Relaxed crystal structures

LuOF (P21/c), relaxed in r2SCAN:
{"group": "P2_1/c", "cell": {"a": 5.471, "b": 5.394, "c": 5.489, "beta": 99.86}, "sites": [["Lu", "4e", 0.1935, 0.0261, 0.2867], ["O", "4e", 0.0395, 0.7471, 0.5105], ["F", "4e", 0.4444, 0.1786, 0.6513]]}

LuNbO4 (C2/c), relaxed in r2SCAN:
{"group": "I2/a", "cell": {"a": 5.21, "b": 10.833, "c": 5.054, "beta": 93.79}, "sites": [["Lu", "4e", 0.25, 0.1218, 0], ["Nb", "4e", 0.25, 0.6402, 0], ["O", "8f", -0.0001, 0.7176, 0.2069], ["O", "8f", 0.9152, 0.4619, 0.2521]]}

LuZrO3F (P21), relaxed in r2SCAN:
{"group": "P2_1", "cell": {"a": 5.157, "b": 5.213, "c": 5.378, "beta": 92.46}, "sites": [["Zr", "2a", 0.2826, 0.25, 0.0128], ["Lu", "2a", 0.7163, 0.236, 0.541], ["F", "2a", 0.0821, 0.1214, 0.372], ["O", "2a", 0.9465, 0.0918, 0.8792], ["O", "2a", 0.533, -0.0086, 0.2325], ["O", "2a", 0.4608, -0.009, 0.746]]}

LuZrO3F (Pc), relaxed in r2SCAN:
{"group": "Pc", "cell": {"a": 5.243, "b": 5.166, "c": 5.337, "beta": 90.42}, "sites": [["Lu", "2a", 0.25, 0.2842, 0.035], ["Zr", "2a", 0.7304, 0.7206, 0.9885], ["F", "2a", 0.106, 0.0844, 0.3984], ["O", "2a", 0.6175, 0.9501, 0.6682], ["O", "2a", 0.9837, 0.541, 0.2452], ["O", "2a", 0.4953, 0.4701, 0.7704]]}

LuZrO3F (Pc), relaxed in r2SCAN:
{"group": "Pc", "cell": {"a": 5.225, "b": 5.321, "c": 5.225, "beta": 89.93}, "sites": [["Lu", "2a", 0.275, 0.7665, 0.25], ["Zr", "2a", 0.7123, 0.7072, 0.7685], ["F", "2a", 0.055, 0.1092, 0.1245], ["O", "2a", 0.9329, 0.4034, 0.5772], ["O", "2a", 0.5415, 0.9878, 0.0015], ["O", "2a", 0.4677, 0.5144, 0.5086]]}

LuZrO3F (P21), relaxed in r2SCAN:
{"group": "P2_1", "cell": {"a": 5.251, "b": 5.297, "c": 5.399, "beta": 99.01}, "sites": [["Zr", "2a", 0.2841, 0.035, 0.9754], ["Lu", "2a", 0.7043, 0.9737, 0.5523], ["O", "2a", 0.0579, 0.3291, 0.0784], ["F", "2a", 0.9161, 0.6445, 0.4199], ["O", "2a", 0.462, 0.7652, 0.2293], ["O", "2a", 0.5533, 0.2514, 0.2571]]}

LuZrO3F (R-3m), relaxed in r2SCAN:
{"group": "R-3m", "cell": {"a": 3.659, "c": 36.249}, "sites": [["Lu", "6c", 0, 0, 0.3817], ["Zr", "6c", 0, 0, 0.1273], ["O", "6c", 0, 0, 0.0647], ["O", "6c", 0, 0, 0.1865], ["O", "6c", 0, 0, 0.442], ["F", "6c", 0, 0, 0.3144]]}

LuThO3F (R-3m), relaxed in r2SCAN:
{"group": "R-3m", "cell": {"a": 3.868, "c": 37.824}, "sites": [["Lu", "6c", 0, 0, 0.3769], ["Th", "6c", 0, 0, 0.1228], ["O", "6c", 0, 0, 0.0573], ["O", "6c", 0, 0, 0.1883], ["O", "6c", 0, 0, 0.4346], ["F", "6c", 0, 0, 0.3158]]}

LuZrO3F (R3m), relaxed in r2SCAN:
{"group": "R3m", "cell": {"a": 3.642, "c": 18.203}, "sites": [["Lu", "3a", 0, 0, 0], ["Zr", "3a", 0, 0, 0.4899], ["O", "3a", 0, 0, 0.1237], ["O", "3a", 0, 0, 0.3724], ["O", "3a", 0, 0, 0.871], ["F", "3a", 0, 0, 0.6186]]}

LuAlO2F2 (C2/c), relaxed in r2SCAN:
{"group": "I2/a", "cell": {"a": 5.144, "b": 10.47, "c": 4.854, "beta": 99.37}, "sites": [["Lu", "4e", 0.25, 0.1307, 0], ["Al", "4e", 0.25, 0.6829, 0], ["O", "8f", 0.0141, 0.7148, 0.2397], ["F", "8f", 0.8916, 0.4555, 0.2377]]}
